Relaxed surfaces of RbDySe2 (R-3m)

Miller indices refer to the conventional cell with roughly a = 4.2 Å, c = 23.4 Å. A slab's termination, or an adsorbate's site, needn't be the most stable one. Unless it was free, the lattice is the bulk crystal's, which may come from another functional.

A (10-14) slab (5 Dy, 5 Rb and 10 Se atoms), relaxed in r2SCAN+rVV10:
20
Lattice="4.1871 0 0 0 9.257 0 0 0 28.7044" pbc="T T F"
Rb 2.094 3.512 7.886
Se 0 6.268 7.933
Se 0 0.817 8.367
Dy 2.094 8.077 8.418
Se 2.094 8.145 11.15
Dy 0 0.891 11.242
Rb 0 5.439 11.236
Se 2.094 2.814 11.449
Se 0 0.784 14.12
Dy 2.094 2.735 14.352
Rb 2.094 7.363 14.352
Se 0 4.685 14.584
Se 2.094 2.655 17.255
Rb 0 0.03 17.468
Dy 0 4.578 17.462
Se 2.094 6.581 17.554
Se 0 4.653 20.337
Dy 2.094 6.649 20.287
Rb 2.094 1.957 20.818
Se 0 8.458 20.771

A (10-17) slab (12 Dy, 12 Rb and 24 Se atoms), relaxed in r2SCAN+rVV10:
48
Lattice="8.3743 0 0 -2.0936 11.5718 0 0 0 30.7423" pbc="T T F"
Rb 6.281 11.142 7.873
Se 0.001 8.919 8.899
Se 4.187 8.919 8.899
Se 0.005 5.151 9.473
Se 4.183 5.175 9.485
Dy 6.284 7.044 9.501
Dy 2.091 7.058 9.464
Rb 6.238 2.657 10.341
Rb 2.135 2.66 10.353
Se 0 0.167 11.266
Se 4.187 0.156 11.328
Dy 0.014 9.817 11.618
Dy 4.173 9.816 11.615
Se 2.092 7.854 12.077
Se 6.282 7.865 12.103
Rb 0.001 5.279 12.918
Rb 4.186 5.29 12.928
Se 2.095 2.793 13.823
Se 6.28 2.792 13.81
Dy 4.189 0.844 14.12
Dy -0.002 0.856 14.118
Se -0.01 10.481 14.42
Se 4.197 10.478 14.419
Rb 2.091 7.955 15.361
Rb 6.283 7.953 15.381
Se 0.01 5.428 16.322
Se 4.177 5.43 16.324
Dy 2.095 3.481 16.625
Dy 6.279 3.493 16.622
Se -0.001 1.544 16.919
Se 4.188 1.545 16.933
Rb -0.001 10.629 17.824
Rb 4.188 10.618 17.814
Se 2.092 8.044 18.639
Se 6.282 8.054 18.665
Dy -0.014 6.091 19.125
Dy 4.201 6.093 19.127
Se 6.281 4.18 19.414
Se 2.094 4.17 19.477
Rb -0.042 1.676 20.389
Rb 4.23 1.679 20.401
Dy 2.091 8.865 21.241
Dy 6.283 8.851 21.278
Se 4.192 10.733 21.257
Se -0.005 10.758 21.269
Se -0.001 6.989 21.843
Se 4.188 6.989 21.843
Rb 2.093 4.766 22.869

A (0001) slab (4 Dy, 4 Rb and 8 Se atoms), relaxed in r2SCAN+rVV10:
16
Lattice="4.1871 0 0 0 7.2524 0 0 0 31.6882" pbc="T T F"
Rb 0 0 8.279
Se 0 2.434 10.329
Se 2.094 6.029 10.333
Dy 2.094 1.234 11.89
Dy 0 4.811 11.893
Se 0 7.243 13.44
Se 2.094 3.634 13.457
Rb 2.094 6.057 15.838
Rb 0 2.404 15.85
Se 2.094 1.218 18.248
Se 0 4.827 18.231
Dy 2.094 3.65 19.795
Dy 0 7.228 19.798
Se 0 2.432 21.356
Se 2.094 6.027 21.359
Rb 2.094 1.209 23.409

A (10-11) slab (8 Dy, 8 Rb and 16 Se atoms), relaxed in r2SCAN+rVV10:
32
Lattice="8.256 0 0 2.1236 8.1006 0 0 0 30.2376" pbc="T T F"
Rb 2.395 8.046 7.728
Se 3.119 1.326 8.719
Se 4.152 5.426 8.738
Dy 4.957 3.043 9.905
Dy 6.051 7.059 9.934
Se 6.298 0.527 10.611
Se 7.288 4.567 10.681
Rb 1.014 1.954 11.368
Rb 2.038 5.903 11.377
Se 3.999 3.268 12.461
Se 5.059 7.344 12.467
Dy 5.226 0.794 13.326
Dy 6.265 4.851 13.334
Se 7.38 2.396 14.284
Se 8.452 6.44 14.265
Rb 2.126 3.767 15.123
Rb 3.183 7.827 15.115
Se 4.061 1.098 15.953
Se 5.113 5.155 15.972
Dy 6.215 2.699 16.912
Dy 7.3 6.743 16.904
Se 7.443 0.226 17.777
Se 8.506 4.25 17.771
Rb 2.171 1.54 18.869
Rb 3.271 5.692 18.861
Se 5.144 2.967 19.627
Se 6.277 7.027 19.557
Dy 6.484 0.45 20.332
Dy 7.514 4.536 20.304
Se 8.322 2.168 21.518
Se 9.413 6.168 21.499
Rb 2.914 3.548 22.509
